Relaxed point defects in CsZn3CdGa3Al2Te3Se9 (P1)

Each is one defect in a periodic cell, named by the atoms that it adds and removes. Nearby atoms may have rearranged, and its site needn't be the most stable one. Unless it was free, the lattice is the bulk crystal's, which may come from another functional.

Cd in place of one Ga atom (Al6Cd4Cs3Ga8Se27Te9Zn9, charge -1), relaxed in r2SCAN+rVV10:
66
Lattice="-5.3335 4.8033 7.7774 -6.2726 3.6763 -7.8672 -8.8351 -12.2209 7.871" pbc="T T T"
Al -7.144 0.472 -4.432
Zn -8.924 5.473 -2.745
Se -6.413 1.722 -2.499
Se -9.695 3.314 -1.782
Ga -4.59 0.437 -1.607
Te -10.504 -3.17 -1.312
Te -5.709 -1.64 -0.57
Ga -11.516 3.805 -0.288
Cs -8.97 0.05 0.035
Cs -15.147 -8.446 0.092
Cd -12.493 -3.1 0.62
Te -12.408 1.5 0.551
Te -3.51 1.535 0.556
Se -13.691 -5.358 1.117
Se -7.308 3.118 1.232
Se -7.927 -3.534 1.812
Se -10.634 4.97 1.755
Ga -14.363 1.97 2.314
Ga -5.442 2.027 2.33
Cd -11.701 -6.528 2.395
Se -11.349 -1.72 2.53
Se -2.487 -1.719 2.556
Se -12.538 -8.947 2.91
Al -15.2 -4.904 2.862
Se -15.102 -0.228 2.869
Se -6.184 -0.18 2.888
Al -8.952 3.601 2.928
Al -6.266 -4.91 2.979
Al -9.745 -3.204 3.448
Se -16.023 -7.057 3.475
Se -7.102 -7.051 3.535
Se -9.786 1.452 3.452
Zn -13.296 -1.417 4.036
Zn -4.408 -1.369 4.089
Se -13.389 3.202 4.143
Se -4.494 3.242 4.181
Se -10.667 -5.156 4.372
Zn -14.186 -8.357 4.533
Zn -16.852 0.208 4.519
Zn -7.921 0.256 4.541
Se -14.208 -3.662 4.664
Se -5.289 -3.62 4.766
Se -8.004 4.823 4.761
Zn -11.558 1.756 5.085
Zn -8.887 -6.669 5.163
Se -17.88 -1.953 5.27
Se -8.931 -1.879 5.315
Se -12.286 -0.394 6.014
Se -9.661 -8.859 6.063
Ga -16.053 -3.246 6.169
Ga -7.189 -3.246 6.229
Te -13.214 -6.868 6.468
Te -6.941 1.697 6.496
Te -17.229 -5.31 7.206
Te -8.262 -5.313 7.294
Ga -14.112 0.063 7.515
Ga -11.459 -8.362 7.568
Cs -11.552 -3.673 7.822
Te -14.929 -2.253 8.308
Cd -15.165 -6.729 8.415
Cd -8.96 1.748 8.385
Se -9.942 -0.609 9.072
Se -10.636 -7.178 9.63
Se -14.073 -5.423 10.397
Al -12.439 -6.893 11.243
Zn -16.049 -5.108 11.903

Cd in place of one Al atom (Al5Cd4Cs3Ga9Se27Te9Zn9, charge -1), relaxed in r2SCAN+rVV10:
66
Lattice="-5.3335 4.8033 7.7774 -6.2726 3.6763 -7.8672 -8.8351 -12.2209 7.871" pbc="T T T"
Al -7.15 0.458 -4.443
Zn -8.903 5.435 -2.767
Se -6.378 1.718 -2.537
Se -9.708 3.292 -1.764
Ga -4.576 0.453 -1.596
Te -10.482 -3.141 -1.336
Te -5.7 -1.615 -0.559
Ga -11.524 3.801 -0.292
Ga -8.793 -4.706 -0.233
Cs -8.967 0.062 0.046
Cd -12.486 -3.108 0.582
Te -12.422 1.493 0.555
Te -3.515 1.558 0.561
Se -13.372 -5.509 1.054
Se -7.311 3.116 1.237
Se -7.931 -3.52 1.83
Se -10.634 4.982 1.75
Ga -11.647 -6.502 2.334
Ga -14.372 1.955 2.323
Ga -5.444 2.027 2.342
Se -2.523 -1.778 2.537
Se -11.391 -1.733 2.536
Se -12.424 -8.704 2.915
Cd -15.157 -4.91 2.93
Se -15.086 -0.245 2.886
Se -6.188 -0.187 2.892
Al -8.956 3.603 2.923
Al -6.267 -4.918 2.986
Se -16.127 -7.272 3.422
Al -9.784 -3.223 3.411
Se -7.091 -7.063 3.54
Se -9.797 1.456 3.468
Zn -13.304 -1.402 4.122
Zn -4.409 -1.371 4.093
Se -13.387 3.194 4.143
Se -10.698 -5.289 4.215
Se -4.473 3.251 4.166
Zn -14.252 -8.321 4.505
Zn -16.842 0.185 4.527
Zn -7.939 0.225 4.534
Se -8.013 4.878 4.726
Se -5.301 -3.625 4.771
Se -14.082 -3.57 4.916
Zn -11.561 1.772 5.113
Zn -8.88 -6.74 5.162
Se -17.877 -1.967 5.247
Se -8.975 -1.932 5.301
Se -9.674 -8.871 6.124
Se -12.273 -0.365 6.085
Ga -7.198 -3.254 6.231
Ga -16.056 -3.231 6.202
Te -13.264 -6.858 6.43
Te -6.962 1.675 6.483
Te -17.251 -5.312 7.188
Te -8.293 -5.332 7.266
Ga -11.514 -8.308 7.583
Cs -8.902 -12.124 7.933
Cs -11.603 -3.705 7.861
Cd -15.184 -6.723 8.409
Te -14.992 -2.205 8.416
Cd -8.985 1.701 8.369
Se -9.964 -0.649 9.073
Se -10.706 -7.04 9.522
Se -14.096 -5.412 10.394
Al -12.425 -6.886 11.187
Zn -16.008 -5.066 11.91

Zn in place of one Se atom (Al6Cd3Cs3Ga9Se26Te9Zn10, charge +2), relaxed in r2SCAN+rVV10:
66
Lattice="-5.3335 4.8033 7.7774 -6.2726 3.6763 -7.8672 -8.8351 -12.2209 7.871" pbc="T T T"
Al -7.125 0.502 -4.433
Zn -9.144 5.42 -2.676
Se -6.342 1.761 -2.502
Se -9.705 3.267 -1.758
Ga -4.533 0.456 -1.609
Te -10.521 -3.136 -1.326
Te -5.662 -1.575 -0.532
Ga -11.527 3.813 -0.275
Ga -8.796 -4.665 -0.249
Cs -8.96 0.052 0.032
Cd -12.555 -3.022 0.539
Te -12.401 1.499 0.553
Te -3.49 1.59 0.573
Se -7.308 3.073 1.216
Se -13.528 -5.376 1.304
Se -7.906 -3.513 1.794
Se -10.617 5.003 1.754
Ga -11.635 -6.507 2.344
Ga -14.334 2.03 2.306
Ga -5.467 1.995 2.349
Se -11.346 -1.727 2.471
Se -2.445 -1.649 2.577
Se -12.403 -8.72 2.844
Al -15.271 -4.949 2.854
Se -15.061 -0.213 2.879
Se -6.183 -0.205 2.898
Al -8.952 3.609 2.912
Al -6.23 -4.889 2.973
Al -9.727 -3.193 3.394
Se -7.071 -7.05 3.487
Se -9.786 1.465 3.46
Se -16.054 -7.108 3.597
Zn -13.032 -0.872 3.951
Zn -4.404 -1.393 4.083
Se -10.681 -5.269 4.166
Se -13.377 3.239 4.165
Se -4.516 3.274 4.18
Zn -16.829 0.245 4.512
Zn -7.94 0.233 4.539
Zn -14.068 -8.43 4.561
Se -7.974 4.885 4.71
Se -5.283 -3.629 4.784
Zn -8.833 -6.693 5.112
Zn -11.503 1.856 5.121
Se -17.889 -1.937 5.268
Se -8.979 -1.917 5.299
Zn -15.291 -5.405 5.353
Se -9.626 -8.854 6.045
Ga -16.088 -3.229 6.123
Se -12.236 -0.346 6.11
Ga -7.187 -3.222 6.22
Te -13.148 -6.771 6.424
Te -6.943 1.683 6.474
Te -8.346 -5.297 7.231
Te -17.218 -5.387 7.305
Ga -11.374 -8.372 7.589
Cs -8.895 -12.128 7.863
Cs -11.54 -3.567 7.871
Te -15.023 -2.216 8.315
Cd -8.907 1.807 8.405
Cd -15.074 -6.849 8.473
Se -9.903 -0.557 9.07
Se -10.566 -7.138 9.639
Se -14.011 -5.389 10.341
Al -12.428 -6.885 11.242
Zn -15.975 -5.109 11.846

Zn in place of one Se atom (Al6Cd3Cs3Ga9Se26Te9Zn10, charge -2), loosely relaxed in r2SCAN+rVV10:
66
Lattice="-5.3335 4.8033 7.7774 -6.2726 3.6763 -7.8672 -8.8351 -12.2209 7.871" pbc="T T T"
Al -7.192 0.457 -4.429
Zn -8.895 5.448 -2.753
Se -6.388 1.774 -2.567
Se -9.723 3.275 -1.797
Ga -4.57 0.523 -1.633
Te -10.564 -3.219 -1.259
Te -5.657 -1.534 -0.555
Ga -11.516 3.803 -0.29
Ga -8.803 -4.756 -0.208
Cs -8.977 0.043 -0.004
Te -3.556 1.71 0.472
Te -12.412 1.513 0.591
Cd -12.55 -3.105 0.726
Se -13.506 -5.542 1.082
Se -7.332 3.101 1.228
Se -7.878 -3.55 1.849
Se -10.672 4.968 1.783
Ga -5.451 2.034 2.322
Ga -11.647 -6.432 2.351
Ga -14.379 1.899 2.4
Se -2.555 -1.778 2.532
Se -11.222 -1.617 2.451
Se -12.419 -8.661 2.904
Al -15.146 -5.076 2.89
Se -6.206 -0.176 2.877
Al -8.959 3.619 2.924
Al -6.256 -4.952 3.022
Se -14.967 -0.295 3.024
Se -16.157 -7.238 3.317
Al -9.728 -3.156 3.386
Se -9.795 1.487 3.502
Se -7.067 -7.088 3.603
Zn -4.453 -1.394 4.082
Se -10.739 -5.158 4.248
Se -13.417 3.213 4.202
Se -4.481 3.229 4.154
Zn -13.06 -1.601 4.261
Zn -14.261 -8.277 4.449
Zn -14.12 -3.657 4.526
Zn -7.939 0.231 4.541
Zn -16.827 0.062 4.577
Se -8.001 4.931 4.694
Se -5.307 -3.634 4.807
Zn -8.897 -6.64 5.143
Zn -11.568 1.829 5.144
Se -17.843 -2.081 5.286
Se -8.957 -1.911 5.328
Se -9.715 -8.784 6.058
Ga -15.885 -3.541 6.124
Se -12.2 -0.275 6.181
Te -13.367 -6.652 6.334
Ga -7.197 -3.242 6.279
Te -6.958 1.681 6.486
Te -17.417 -5.404 7.29
Te -8.325 -5.304 7.313
Ga -11.56 -8.137 7.485
Cs -8.974 -12.06 7.774
Cs -11.625 -3.613 7.919
Cd -15.257 -6.715 8.385
Cd -9 1.687 8.354
Te -15.082 -2.205 8.457
Se -9.931 -0.65 9.128
Se -10.583 -7.231 9.577
Se -14.025 -5.472 10.34
Al -12.355 -6.916 11.224
Zn -15.957 -5.028 11.829

Zn in place of one Se atom (Al6Cd3Cs3Ga9Se26Te9Zn10, charge -4), loosely relaxed in r2SCAN+rVV10:
66
Lattice="-5.3335 4.8033 7.7774 -6.2726 3.6763 -7.8672 -8.8351 -12.2209 7.871" pbc="T T T"
Al -7.167 0.487 -4.409
Zn -8.9 5.5 -2.794
Se -6.336 1.875 -2.588
Se -9.685 3.325 -1.891
Ga -4.579 0.547 -1.654
Te -10.557 -3.219 -1.336
Te -5.604 -1.508 -0.532
Ga -11.468 3.784 -0.332
Ga -8.797 -4.728 -0.212
Cs -8.988 0.037 -0.114
Te -3.569 1.697 0.481
Te -12.352 1.546 0.57
Cd -12.491 -3.036 0.685
Se -13.516 -5.426 1.121
Se -7.369 3.106 1.188
Se -10.651 5.005 1.76
Se -7.92 -3.54 1.861
Ga -11.584 -6.394 2.265
Ga -5.497 2.025 2.286
Se -2.502 -1.717 2.502
Se -11.281 -1.648 2.562
Ga -14.515 1.352 2.657
Se -12.405 -8.607 2.875
Se -6.239 -0.176 2.871
Al -8.984 3.635 2.901
Al -6.233 -4.957 2.952
Al -15.054 -4.897 3.041
Se -16.111 -7.098 3.305
Al -9.724 -3.163 3.43
Se -15.103 -1.275 3.463
Se -9.799 1.51 3.522
Se -7.015 -7.107 3.621
Zn -4.429 -1.392 4.023
Se -4.533 3.228 4.099
Se -10.667 -5.22 4.247
Se -13.396 3.334 4.235
Zn -14.239 -8.195 4.415
Zn -12.973 -1.798 4.532
Zn -7.942 0.265 4.568
Se -5.305 -3.621 4.742
Zn -16.871 -0.126 4.655
Se -8.006 4.95 4.671
Zn -13.588 -4.071 4.843
Zn -11.622 1.944 5.128
Zn -8.816 -6.65 5.177
Se -8.928 -1.899 5.342
Ga -15.861 -3.367 5.611
Se -9.741 -8.766 6.087
Se -12.179 -0.2 6.192
Ga -7.104 -3.175 6.296
Te -13.368 -6.648 6.369
Te -6.938 1.699 6.505
Te -17.412 -5.298 7.177
Te -8.286 -5.24 7.329
Ga -11.57 -8.147 7.546
Cs -8.964 -12.063 7.89
Cs -11.587 -3.584 8.034
Te -15.14 -2.206 8.241
Cd -15.386 -6.673 8.329
Cd -8.98 1.629 8.404
Se -9.958 -0.637 9.12
Se -10.639 -7.188 9.601
Se -14.12 -5.439 10.271
Al -12.475 -6.876 11.204
Zn -15.979 -4.997 11.838
Se -11.905 -5.785 13.229

Zn in place of one Se atom (Al6Cd3Cs3Ga9Se26Te9Zn10, charge +1, atomic moments summing to 0.6 μB), loosely relaxed in r2SCAN+rVV10:
66
Lattice="-5.3335 4.8033 7.7774 -6.2726 3.6763 -7.8672 -8.8351 -12.2209 7.871" pbc="T T T"
Al -7.131 0.461 -4.453
Zn -8.95 5.439 -2.725
Se -6.368 1.715 -2.527
Se -9.673 3.311 -1.759
Ga -4.55 0.443 -1.618
Te -10.535 -3.125 -1.29
Te -5.688 -1.593 -0.54
Ga -11.508 3.82 -0.288
Ga -8.815 -4.623 -0.131
Cs -8.965 0.056 0.051
Te -3.49 1.571 0.537
Cd -12.576 -3.039 0.574
Te -12.418 1.514 0.57
Se -13.493 -5.456 1.181
Se -7.307 3.061 1.241
Se -10.606 5.003 1.741
Se -7.935 -3.433 1.885
Ga -14.365 2.008 2.319
Ga -11.654 -6.5 2.37
Ga -5.43 2.009 2.353
Se -11.453 -1.753 2.569
Se -2.484 -1.733 2.552
Se -12.4 -8.735 2.844
Al -15.219 -5.096 2.779
Se -15.116 -0.21 2.92
Se -6.169 -0.193 2.9
Al -8.96 3.592 2.917
Al -6.254 -4.854 3.009
Se -16.09 -7.256 3.396
Se -7.13 -6.991 3.527
Al -9.791 -3.187 3.468
Se -9.801 1.447 3.47
Zn -4.39 -1.367 4.101
Zn -13.181 -1.004 4.091
Se -10.775 -5.244 4.245
Se -13.386 3.209 4.163
Se -4.449 3.249 4.181
Zn -14.171 -8.439 4.477
Zn -7.935 0.227 4.533
Zn -16.915 0.273 4.536
Se -7.984 4.877 4.704
Se -5.293 -3.601 4.816
Zn -8.907 -6.66 5.145
Zn -11.534 1.806 5.129
Zn -15.041 -5.127 5.244
Se -17.835 -1.935 5.26
Se -9.001 -1.894 5.347
Ga -15.652 -2.834 5.888
Se -9.612 -8.863 6.031
Ga -7.208 -3.212 6.25
Se -12.284 -0.348 6.181
Te -13.244 -6.891 6.43
Te -6.95 1.676 6.473
Te -16.994 -5.226 7.101
Te -8.361 -5.28 7.272
Ga -11.374 -8.373 7.554
Cs -11.617 -3.641 7.921
Te -15.022 -2.14 8.432
Cd -8.948 1.745 8.374
Cd -15.162 -6.822 8.485
Se -9.957 -0.594 9.088
Se -10.537 -7.218 9.612
Se -13.99 -5.433 10.353
Al -12.364 -6.901 11.245
Zn -15.969 -5.105 11.837
Cs -14.141 -7.381 15.575

Zn in place of one Se atom (Al6Cd3Cs3Ga9Se26Te9Zn10, charge -1, atomic moments summing to 0.5 μB), relaxed in r2SCAN+rVV10:
66
Lattice="-5.3335 4.8033 7.7774 -6.2726 3.6763 -7.8672 -8.8351 -12.2209 7.871" pbc="T T T"
Al -7.169 0.462 -4.442
Zn -8.865 5.49 -2.762
Se -6.39 1.757 -2.556
Se -9.688 3.317 -1.797
Ga -4.588 0.479 -1.626
Te -10.517 -3.189 -1.279
Te -5.685 -1.593 -0.564
Ga -11.503 3.814 -0.307
Ga -8.804 -4.738 -0.175
Cs -8.978 0.062 0.013
Te -3.553 1.648 0.497
Cd -12.547 -3.124 0.624
Te -12.402 1.506 0.564
Se -13.471 -5.569 1.028
Se -7.324 3.097 1.231
Se -10.651 4.974 1.763
Se -7.902 -3.523 1.865
Ga -5.45 2.03 2.335
Ga -11.675 -6.459 2.386
Ga -14.357 1.938 2.354
Se -2.527 -1.755 2.535
Se -11.332 -1.696 2.48
Al -15.1 -5.045 2.77
Se -12.423 -8.688 2.913
Se -6.187 -0.187 2.881
Al -8.965 3.599 2.918
Al -6.251 -4.923 3.027
Se -15.052 -0.262 2.951
Se -16.093 -7.18 3.33
Al -9.76 -3.182 3.414
Se -9.804 1.455 3.483
Se -7.089 -7.053 3.602
Zn -13.186 -1.42 4.135
Zn -4.42 -1.377 4.094
Se -13.4 3.204 4.174
Se -4.468 3.231 4.168
Se -10.778 -5.183 4.273
Zn -14.249 -8.296 4.48
Zn -14.253 -3.634 4.517
Zn -7.934 0.223 4.528
Zn -16.857 0.129 4.575
Se -8.016 4.901 4.702
Se -5.286 -3.625 4.81
Zn -11.572 1.769 5.13
Zn -8.917 -6.663 5.163
Se -17.819 -2.033 5.289
Se -8.97 -1.914 5.322
Se -9.702 -8.815 6.071
Se -12.261 -0.37 6.147
Ga -15.863 -3.345 6.247
Ga -7.195 -3.244 6.252
Te -13.338 -6.72 6.386
Te -6.968 1.671 6.478
Te -17.31 -5.332 7.256
Te -8.321 -5.303 7.3
Ga -11.551 -8.219 7.498
Cs -8.957 -12.126 7.8
Cs -11.622 -3.669 7.993
Cd -15.234 -6.728 8.42
Cd -8.984 1.705 8.371
Te -15.035 -2.186 8.543
Se -9.945 -0.642 9.115
Se -10.59 -7.236 9.56
Se -14.015 -5.468 10.373
Al -12.345 -6.92 11.243
Zn -15.968 -5.062 11.851

Zn in place of one Se atom (Al6Cd3Cs3Ga9Se26Te9Zn10, charge -3, atomic moments summing to 0.6 μB), loosely relaxed in r2SCAN+rVV10:
66
Lattice="-5.3335 4.8033 7.7774 -6.2726 3.6763 -7.8672 -8.8351 -12.2209 7.871" pbc="T T T"
Al -7.172 0.45 -4.387
Zn -8.883 5.479 -2.767
Se -6.352 1.834 -2.562
Se -9.673 3.287 -1.864
Ga -4.572 0.533 -1.625
Te -10.57 -3.217 -1.283
Te -5.616 -1.535 -0.516
Ga -11.459 3.77 -0.315
Ga -8.801 -4.734 -0.209
Cs -8.938 0.028 -0.039
Te -3.561 1.754 0.473
Te -12.35 1.495 0.558
Cd -12.522 -3.084 0.718
Se -13.507 -5.513 1.092
Se -7.337 3.114 1.235
Se -10.666 4.958 1.797
Se -7.894 -3.531 1.851
Ga -11.619 -6.43 2.309
Ga -5.467 2.016 2.321
Se -2.508 -1.772 2.525
Se -11.27 -1.644 2.517
Ga -14.387 1.71 2.5
Se -12.42 -8.644 2.889
Al -15.107 -5.028 2.944
Se -6.22 -0.196 2.861
Al -8.967 3.617 2.939
Al -6.243 -4.954 2.969
Se -15.01 -0.59 3.144
Se -16.156 -7.2 3.292
Al -9.732 -3.165 3.401
Se -9.797 1.487 3.53
Se -7.047 -7.094 3.591
Zn -4.432 -1.404 4.04
Se -4.491 3.226 4.141
Se -10.704 -5.194 4.232
Se -13.401 3.265 4.277
Zn -14.261 -8.227 4.429
Zn -13.086 -1.732 4.399
Zn -7.932 0.231 4.549
Zn -16.854 0.003 4.602
Zn -13.963 -3.879 4.728
Se -5.287 -3.64 4.749
Se -8 4.954 4.695
Zn -8.862 -6.647 5.13
Zn -11.583 1.876 5.167
Se -17.997 -2.076 5.347
Se -8.924 -1.917 5.334
Ga -15.972 -3.52 6
Se -9.73 -8.77 6.075
Se -12.199 -0.252 6.191
Te -13.394 -6.562 6.297
Ga -7.129 -3.232 6.262
Te -6.933 1.656 6.504
Te -17.471 -5.382 7.284
Te -8.3 -5.298 7.289
Ga -11.571 -8.07 7.5
Cs -8.991 -12.065 7.808
Cs -11.585 -3.614 7.955
Cd -15.295 -6.693 8.354
Te -15.092 -2.218 8.386
Cd -8.972 1.629 8.386
Se -9.941 -0.676 9.118
Se -10.581 -7.209 9.625
Se -14.058 -5.462 10.322
Al -12.392 -6.896 11.237
Zn -15.968 -5.005 11.841

Zn in place of one Te atom (Al6Cd3Cs3Ga9Se27Te8Zn10, charge +2), relaxed in r2SCAN+rVV10:
66
Lattice="-5.3335 4.8033 7.7774 -6.2726 3.6763 -7.8672 -8.8351 -12.2209 7.871" pbc="T T T"
Al -7.159 0.503 -4.417
Zn -9.355 5.232 -3.077
Se -6.367 1.763 -2.482
Se -9.721 3.351 -1.704
Ga -4.575 0.425 -1.577
Te -10.561 -3.195 -1.322
Te -5.735 -1.591 -0.52
Ga -8.824 -4.711 -0.236
Ga -11.61 3.841 -0.241
Cs -9.04 -0.012 0.063
Cd -12.558 -3.05 0.573
Te -12.446 1.515 0.58
Te -3.507 1.526 0.626
Se -13.566 -5.443 1.225
Se -7.386 3.085 1.211
Se -7.956 -3.553 1.829
Se -10.645 5.04 1.753
Ga -11.679 -6.498 2.347
Ga -14.395 2.026 2.347
Ga -5.535 1.959 2.329
Se -11.394 -1.717 2.5
Se -2.475 -1.624 2.617
Se -12.417 -8.758 2.79
Al -15.112 -4.769 2.904
Se -15.128 -0.195 2.869
Al -9.026 3.612 2.94
Al -6.273 -4.913 3.007
Se -6.236 -0.219 2.951
Al -9.799 -3.208 3.4
Se -7.108 -7.079 3.526
Se -9.849 1.465 3.463
Se -15.965 -6.891 3.788
Zn -13.266 -1.238 4.03
Zn -4.434 -1.419 4.125
Se -10.731 -5.292 4.192
Se -13.416 3.255 4.184
Se -4.603 3.287 4.186
Zn -14.056 -8.492 4.535
Zn -16.878 0.164 4.535
Zn -8.031 0.22 4.566
Se -14.188 -3.505 4.696
Se -8.022 4.888 4.72
Se -5.326 -3.626 4.822
Zn -8.872 -6.689 5.133
Zn -11.586 1.811 5.132
Se -9.035 -1.937 5.317
Se -17.94 -2.042 5.369
Zn -15.75 -5.73 5.997
Se -9.684 -8.854 6.084
Se -12.309 -0.358 6.075
Ga -16.12 -3.357 6.265
Ga -7.241 -3.219 6.258
Te -13.158 -6.857 6.435
Te -7.033 1.687 6.495
Te -8.362 -5.314 7.264
Ga -11.424 -8.41 7.666
Cs -20.343 -3.767 7.783
Cs -11.58 -3.556 7.843
Te -15.065 -2.244 8.404
Cd -8.979 1.826 8.461
Cd -14.985 -6.929 8.557
Se -9.95 -0.544 9.095
Se -10.595 -7.154 9.656
Se -14.038 -5.398 10.379
Al -12.41 -6.885 11.275
Zn -16.021 -5.097 11.889

Zn in place of one Te atom (Al6Cd3Cs3Ga9Se27Te8Zn10, charge -2), relaxed in r2SCAN+rVV10:
66
Lattice="-5.3335 4.8033 7.7774 -6.2726 3.6763 -7.8672 -8.8351 -12.2209 7.871" pbc="T T T"
Al -7.155 0.47 -4.432
Zn -8.959 5.462 -2.757
Se -6.395 1.737 -2.519
Se -9.713 3.288 -1.786
Ga -4.577 0.45 -1.62
Te -10.393 -3.425 -1.222
Te -5.691 -1.631 -0.599
Ga -11.51 3.815 -0.285
Cs -9.011 -0.061 0.041
Cs -15.115 -8.404 0.05
Cd -12.464 -3.15 0.564
Te -12.398 1.518 0.591
Te -3.512 1.528 0.55
Se -7.31 3.082 1.192
Se -13.527 -5.442 1.299
Se -10.632 4.989 1.767
Se -7.82 -3.423 1.943
Ga -11.477 -6.532 2.331
Ga -14.382 1.954 2.337
Ga -5.456 2.006 2.329
Se -11.339 -1.763 2.516
Se -2.506 -1.729 2.559
Al -15.174 -4.922 2.911
Se -15.119 -0.235 2.883
Se -6.186 -0.206 2.891
Al -8.927 3.608 2.897
Se -12.468 -8.705 2.972
Al -6.253 -4.884 3.058
Se -9.75 1.464 3.432
Se -16.055 -7.075 3.46
Se -7.106 -7.037 3.548
Al -9.73 -3.236 3.453
Zn -13.291 -1.437 4.038
Zn -4.436 -1.429 4.11
Se -4.511 3.262 4.136
Se -13.406 3.212 4.156
Se -10.735 -5.211 4.344
Zn -7.929 0.214 4.55
Zn -14.214 -8.296 4.559
Zn -16.882 0.159 4.568
Se -14.23 -3.66 4.675
Se -8.002 4.888 4.708
Se -5.234 -3.67 4.88
Zn -11.548 1.784 5.033
Zn -8.901 -6.66 5.162
Se -17.902 -2.02 5.227
Se -8.933 -1.921 5.359
Se -12.188 -0.354 5.928
Se -9.639 -8.862 6.093
Ga -7.176 -3.267 6.279
Ga -15.98 -3.155 6.353
Te -13.22 -6.857 6.512
Te -6.946 1.697 6.487
Te -17.266 -5.34 7.168
Te -8.301 -5.327 7.324
Ga -11.456 -8.364 7.577
Ga -13.869 -0.238 7.728
Cs -11.748 -3.545 7.759
Zn -15.339 -1.959 8.291
Cd -15.24 -6.728 8.398
Cd -8.969 1.734 8.381
Se -9.958 -0.603 9.115
Se -10.607 -7.207 9.619
Se -14.083 -5.368 10.316
Al -12.446 -6.863 11.195
Zn -16.003 -5.037 11.877

Zn in place of one Te atom (Al6Cd3Cs3Ga9Se27Te8Zn10, charge +1, atomic moments summing to 0.6 μB), loosely relaxed in r2SCAN+rVV10:
66
Lattice="-5.3335 4.8033 7.7774 -6.2726 3.6763 -7.8672 -8.8351 -12.2209 7.871" pbc="T T T"
Al -7.118 0.517 -4.405
Zn -9.337 5.224 -3.03
Se -6.334 1.793 -2.486
Se -9.724 3.296 -1.72
Ga -4.558 0.449 -1.562
Te -10.56 -3.185 -1.334
Te -5.718 -1.585 -0.52
Ga -8.851 -4.736 -0.242
Ga -11.58 3.821 -0.24
Cs -9.017 -0.009 0.074
Cd -12.55 -3.066 0.574
Te -12.435 1.505 0.582
Te -3.463 1.524 0.632
Se -13.569 -5.434 1.257
Se -7.346 3.026 1.256
Se -7.953 -3.539 1.804
Se -10.615 5.007 1.758
Ga -11.665 -6.498 2.339
Ga -14.384 2.034 2.341
Ga -5.482 1.954 2.348
Se -11.37 -1.707 2.481
Se -2.457 -1.635 2.624
Se -12.421 -8.738 2.822
Se -15.1 -0.182 2.855
Al -6.284 -4.909 2.978
Al -15.108 -4.77 2.965
Se -6.216 -0.228 2.96
Al -8.981 3.584 2.954
Al -9.794 -3.217 3.381
Se -7.132 -7.061 3.492
Se -9.836 1.451 3.494
Se -15.951 -6.866 3.85
Zn -13.255 -1.269 4.025
Zn -4.437 -1.45 4.113
Se -10.723 -5.288 4.192
Se -13.389 3.26 4.173
Se -4.57 3.291 4.206
Zn -16.876 0.21 4.48
Zn -14.021 -8.388 4.608
Zn -8.003 0.21 4.58
Se -14.14 -3.483 4.706
Se -8.013 4.883 4.735
Se -5.329 -3.656 4.81
Zn -8.887 -6.727 5.132
Zn -11.582 1.802 5.149
Se -9.024 -1.952 5.305
Se -17.943 -1.938 5.274
Se -9.663 -8.892 6.087
Ga -16.167 -3.346 6.136
Se -12.318 -0.355 6.079
Zn -16.185 -5.775 6.227
Ga -7.234 -3.235 6.254
Te -13.135 -6.83 6.517
Te -6.998 1.687 6.506
Te -8.355 -5.328 7.253
Ga -11.425 -8.384 7.642
Cs -20.274 -3.751 7.764
Cs -11.601 -3.567 7.85
Te -15.107 -2.261 8.345
Cd -15.275 -6.84 8.427
Cd -8.961 1.833 8.458
Se -9.941 -0.541 9.081
Se -10.575 -7.17 9.669
Se -14.095 -5.466 10.313
Al -12.422 -6.864 11.234
Zn -15.996 -5.098 11.872

Zn in place of one Te atom (Al6Cd3Cs3Ga9Se27Te8Zn10, charge -1, atomic moments summing to 0.6 μB), relaxed in r2SCAN+rVV10:
66
Lattice="-5.3335 4.8033 7.7774 -6.2726 3.6763 -7.8672 -8.8351 -12.2209 7.871" pbc="T T T"
Al -7.142 0.469 -4.417
Zn -8.93 5.532 -2.712
Se -6.394 1.732 -2.498
Se -9.692 3.346 -1.777
Ga -4.576 0.443 -1.602
Te -10.493 -3.31 -1.293
Te -5.693 -1.638 -0.563
Ga -11.506 3.826 -0.275
Cs -8.982 -0.012 0.039
Cs -15.118 -8.433 0.073
Cd -12.52 -3.141 0.6
Te -12.399 1.513 0.57
Te -3.506 1.517 0.574
Se -7.307 3.089 1.229
Se -13.515 -5.463 1.299
Se -7.913 -3.572 1.837
Se -10.622 4.997 1.773
Ga -14.36 1.963 2.33
Ga -5.445 2.007 2.347
Ga -11.496 -6.534 2.387
Se -11.321 -1.757 2.492
Se -2.492 -1.728 2.573
Al -15.175 -4.937 2.904
Se -15.1 -0.233 2.872
Se -6.189 -0.203 2.9
Al -8.941 3.602 2.924
Se -12.465 -8.704 2.988
Al -6.254 -4.911 3.012
Al -9.752 -3.266 3.433
Se -16.051 -7.07 3.491
Se -7.136 -7.047 3.522
Se -9.77 1.452 3.453
Zn -13.265 -1.427 3.997
Zn -4.413 -1.383 4.112
Se -13.383 3.195 4.163
Se -4.504 3.271 4.168
Se -10.745 -5.232 4.358
Zn -16.899 0.163 4.499
Zn -14.215 -8.309 4.583
Se -14.141 -3.673 4.639
Zn -7.934 0.214 4.551
Se -8.001 4.875 4.73
Se -5.267 -3.644 4.814
Zn -11.535 1.77 5.087
Zn -8.902 -6.69 5.179
Se -17.851 -2.002 5.248
Se -8.945 -1.939 5.313
Se -12.228 -0.409 5.966
Se -9.629 -8.883 6.107
Ga -15.891 -3.151 6.224
Ga -7.18 -3.258 6.255
Te -13.213 -6.87 6.53
Te -6.952 1.686 6.492
Te -17.187 -5.237 7.222
Te -8.305 -5.315 7.311
Ga -14.047 -0.118 7.517
Ga -11.451 -8.383 7.587
Cs -11.721 -3.592 7.812
Zn -15.44 -1.962 8.279
Cd -15.211 -6.742 8.435
Cd -8.957 1.736 8.4
Se -9.943 -0.618 9.093
Se -10.594 -7.212 9.631
Se -14.066 -5.376 10.359
Al -12.425 -6.873 11.217
Zn -16.011 -5.057 11.897
